Relaxed structures from a DFT study of F on O's site in a stack of monoclinic HfO2(010) between TiN(001) electrodes with 3.7 more O per nm²

They can include metastable forms and reference structures, such as a clean host or a free molecule. Learned potentials proposed many of the starting structures, and made any amorphous part.

A periodic cell (FHf56N60O119Ti60), relaxed in r2SCAN:
296
Lattice="10.59 0 0 3.6134 10.0883 0 -0.6001 1.0899 30.2853" pbc="T T T"
N 8.75 0.365 0.029
N 4.671 1.222 0.091
N 11.132 2.07 0.084
N 7.011 2.904 0.095
N 2.922 3.772 0.052
N 9.384 4.557 0.113
N 11.789 6.226 0.074
N 7.654 7.103 0.088
N 3.516 7.984 0.061
N 10.006 8.769 0.13
N 5.899 9.675 0.073
N 5.295 5.446 0.155
Ti 8.769 0.37 2.146
N 6.718 0.803 2.119
N 2.601 1.655 2.11
Ti 11.134 2.071 2.143
N 9.078 2.481 2.114
N 4.963 3.325 2.116
N 11.451 4.164 2.116
N 7.334 5.006 2.146
N 3.23 5.864 2.121
N 9.706 6.671 2.117
N 5.593 7.551 2.106
N 12.063 8.359 2.11
N 7.96 9.212 2.138
N 3.84 10.061 2.109
Ti 4.662 1.208 2.173
Ti 7.02 2.919 2.18
Ti 2.906 3.758 2.163
Ti 9.391 4.572 2.175
Ti 5.291 5.443 2.191
Ti 11.764 6.252 2.175
Ti 7.647 7.11 2.185
Ti 3.531 7.975 2.164
Ti 10.008 8.778 2.183
Ti 5.902 9.655 2.159
Ti 2.597 1.654 4.242
Ti 9.085 2.477 4.234
Ti 4.965 3.326 4.243
Ti 5.593 7.547 4.221
Ti 12.065 8.38 4.23
N 8.769 0.386 4.258
Ti 6.717 0.801 4.281
N 4.657 1.228 4.266
N 11.135 2.072 4.258
N 7.025 2.905 4.273
N 2.913 3.755 4.255
Ti 11.453 4.165 4.291
N 9.393 4.582 4.27
Ti 7.334 4.997 4.305
N 5.281 5.434 4.27
Ti 3.228 5.861 4.282
N 11.759 6.272 4.265
Ti 9.699 6.682 4.261
N 7.647 7.109 4.263
N 3.535 7.962 4.256
N 10.015 8.789 4.275
Ti 7.964 9.218 4.29
N 5.904 9.638 4.251
Ti 3.844 10.067 4.312
Ti 2.921 3.77 6.346
Ti 5.281 5.434 6.349
Ti 7.636 7.101 6.344
Ti 5.927 9.617 6.345
Ti 8.754 0.389 6.373
N 6.71 0.802 6.421
Ti 4.657 1.247 6.358
N 2.599 1.651 6.409
Ti 0.546 2.101 6.373
N 9.087 2.483 6.426
Ti 7.026 2.892 6.367
N 4.966 3.333 6.398
N 11.454 4.189 6.419
Ti 9.395 4.57 6.363
N 7.335 4.992 6.43
N 3.221 5.87 6.413
Ti 11.752 6.294 6.358
N 9.696 6.681 6.416
N 5.594 7.537 6.388
Ti 3.535 7.955 6.353
N 12.066 8.38 6.413
Ti 10.019 8.783 6.369
N 7.969 9.217 6.416
N 3.851 10.063 6.379
N 8.781 0.377 8.443
N 4.642 1.236 8.445
N 2.916 3.769 8.401
N 7.628 7.097 8.384
N 3.539 7.999 8.431
N 5.919 9.64 8.43
Ti 3.841 10.016 8.375
Ti 6.758 0.858 8.547
Ti 2.575 1.609 8.543
N 0.572 2.089 8.486
N 7.024 2.871 8.454
N 9.411 4.555 8.473
N 5.273 5.445 8.45
Ti 3.255 5.97 8.533
N 11.732 6.322 8.461
N 10.011 8.774 8.487
Ti 7.975 9.265 8.539
Ti 9.171 2.496 8.646
Ti 4.853 3.348 8.624
Ti 11.505 4.235 8.553
Ti 7.3 4.914 8.565
Ti 9.648 6.632 8.555
Ti 5.698 7.521 8.637
Ti 11.984 8.377 8.699
O 4.761 3.301 10.453
O 1.244 4.282 10.537
O 7.287 4.516 10.504
O 3.205 6.368 10.485
O 9.262 6.65 10.46
O 5.78 7.623 10.459
O 8.184 9.334 10.518
O 6.982 0.954 10.585
O 2.321 1.479 10.569
O 9.431 2.216 10.582
O 11.768 8.621 10.623
F 3.652 9.857 10.564
Hf 0.741 2.515 11.402
Hf 6.346 2.755 11.418
Hf 9.795 8.363 11.421
Hf 4.179 7.937 11.505
Hf 8.724 0.431 11.699
Hf 7.094 10.457 11.884
Hf 2.556 5.213 11.995
Hf 8.091 5.622 11.966
O 5.057 1.489 12.544
O 10.291 1.407 12.761
O 4.155 6.501 12.815
O 9.574 6.809 12.832
O 5.626 9.146 12.777
O 2.956 9.037 12.924
O 10.96 9.271 12.945
O 7.67 1.695 13.018
O 1.136 3.907 12.999
O 6.522 4.075 12.989
O 9.096 4.274 13.029
O 3.761 4.069 13.114
O 8.323 9.137 13.058
O 2.345 1.549 13.184
O 12.179 6.487 13.189
O 6.861 6.582 13.194
Hf 5.255 5.353 14.042
Hf 10.557 5.434 14.026
Hf 4.417 10.399 14.028
Hf 9.692 10.511 14.035
Hf 12.325 8.199 14.443
Hf 2.569 3.128 14.521
Hf 7.914 3.223 14.46
Hf 7.054 8.174 14.461
O 0.913 2.007 15.242
O 6.22 2.114 15.156
O 5.382 7.095 15.192
O 10.709 7.113 15.233
O 9.338 4.528 15.54
O 3.168 9.537 15.487
O 5.844 9.56 15.524
O 8.494 9.589 15.534
O 11.126 9.604 15.539
O 1.377 4.531 15.568
O 4.045 4.513 15.58
O 6.696 4.552 15.583
O 3.583 2.027 15.878
O 8.84 2.056 15.854
O 2.718 7.09 15.855
O 8.024 7.11 15.87
Hf 5.257 3.138 16.635
Hf 10.538 3.129 16.615
Hf 4.4 8.16 16.601
Hf 9.71 8.198 16.612
Hf 7.106 10.435 17.048
Hf 12.389 10.458 17.046
Hf 2.647 5.407 17.052
Hf 7.952 5.418 17.067
O 5.194 1.421 17.753
O 10.466 1.427 17.759
O 4.345 6.473 17.757
O 9.645 6.483 17.758
O 1.214 4.019 18.089
O 6.512 4.025 18.102
O 3.016 9.058 18.14
O 5.668 9.062 18.068
O 10.968 9.075 18.08
O 3.863 4.011 18.168
O 9.154 4.021 18.164
O 8.317 9.056 18.158
O 2.547 1.427 18.491
O 7.838 1.441 18.492
O 6.997 6.479 18.499
O 12.296 6.475 18.498
Hf 5.289 5.405 19.209
Hf 10.587 5.407 19.204
Hf 4.449 10.446 19.191
Hf 9.75 10.454 19.209
Hf 2.587 3.14 19.634
Hf 7.885 3.152 19.646
Hf 7.045 8.194 19.633
Hf 12.342 8.189 19.634
O 0.882 2.07 20.334
O 6.176 2.08 20.344
O 5.338 7.12 20.335
O 10.631 7.124 20.332
O 1.367 4.523 20.749
O 4.018 4.536 20.675
O 9.317 4.539 20.682
O 3.181 9.575 20.662
O 5.822 9.573 20.732
O 8.471 9.585 20.668
O 11.122 9.579 20.741
O 6.664 4.534 20.764
O 3.526 2.08 21.084
O 8.847 2.079 21.066
O 2.695 7.113 21.07
O 7.991 7.124 21.073
Hf 10.532 3.141 21.788
Hf 5.223 3.156 21.796
Hf 4.385 8.185 21.777
Hf 9.687 8.191 21.787
Hf 2.627 5.4 22.225
Hf 7.93 5.438 22.234
Hf 7.076 10.452 22.218
Hf 12.387 10.472 22.223
O -0.12 1.454 22.974
O 5.135 1.478 22.968
O 4.314 6.487 22.961
O 9.616 6.506 22.969
O 1.205 3.997 23.288
O 3.835 4.006 23.299
O 6.485 4.034 23.309
O 9.163 4.055 23.321
O 5.643 9.049 23.254
O 2.998 9.072 23.287
O 8.295 9.077 23.262
O 10.96 9.069 23.263
O 7.801 1.506 23.583
O 1.63 6.492 23.59
O 6.954 6.497 23.64
O 2.496 1.403 23.675
Hf 9.772 10.463 24.323
Hf 5.28 5.418 24.374
Hf 10.6 5.401 24.384
Hf 4.425 10.385 24.383
Hf 2.613 3.088 24.812
Hf 7.926 3.203 24.802
Hf 7.099 8.222 24.823
Hf 12.376 8.167 24.807
O 5.485 7.008 25.64
O 10.768 7.105 25.639
O 6.402 1.948 25.679
O 8.583 9.526 25.73
O 1.05 1.816 25.822
O 3.995 4.455 25.77
O 3.248 9.319 25.798
O 11.205 9.688 25.834
O 1.351 4.344 25.889
O 9.361 4.568 25.859
O 5.816 9.517 25.856
O 9.036 2.089 26.038
O 6.69 4.449 26.049
O 2.781 6.789 25.988
O 8.211 7.076 26.025
O 3.65 2.019 26.286
Hf 9.783 8.362 26.831
Hf 5.22 3.133 26.942
Hf 4.26 7.979 26.861
Hf 10.5 3.152 27.197
Hf 7.965 1.045 27.418
Hf 2.537 5.246 27.393
Hf 8.132 5.58 27.364
Hf 5.915 10.882 27.408
O 9.912 1.262 28.229
O 1.727 2.627 28.244
O 11.177 5.065 28.209
O 6.338 2.016 28.272
O 8.712 3.756 28.264
O 4.159 4.287 28.308
O 5.03 9.1 28.33
O 11.089 9.354 28.291
O 6.522 6.036 28.364
O 3.067 6.968 28.362
O 9.113 7.244 28.361
O 7.523 10.346 28.37
Ti 10.94 5.277 30.113
Ti 3.159 11.13 30.139
Ti 6.626 6.117 30.176
Ti 7.467 10.285 30.177
Ti 6.136 1.936 30.264
Ti 1.963 2.69 30.263
Ti 8.504 3.635 30.264
Ti 4.351 4.37 30.273
Ti 2.685 6.996 30.252
Ti 9.063 7.678 30.26
Ti 5.023 8.719 30.261
Ti 11.413 9.387 30.256
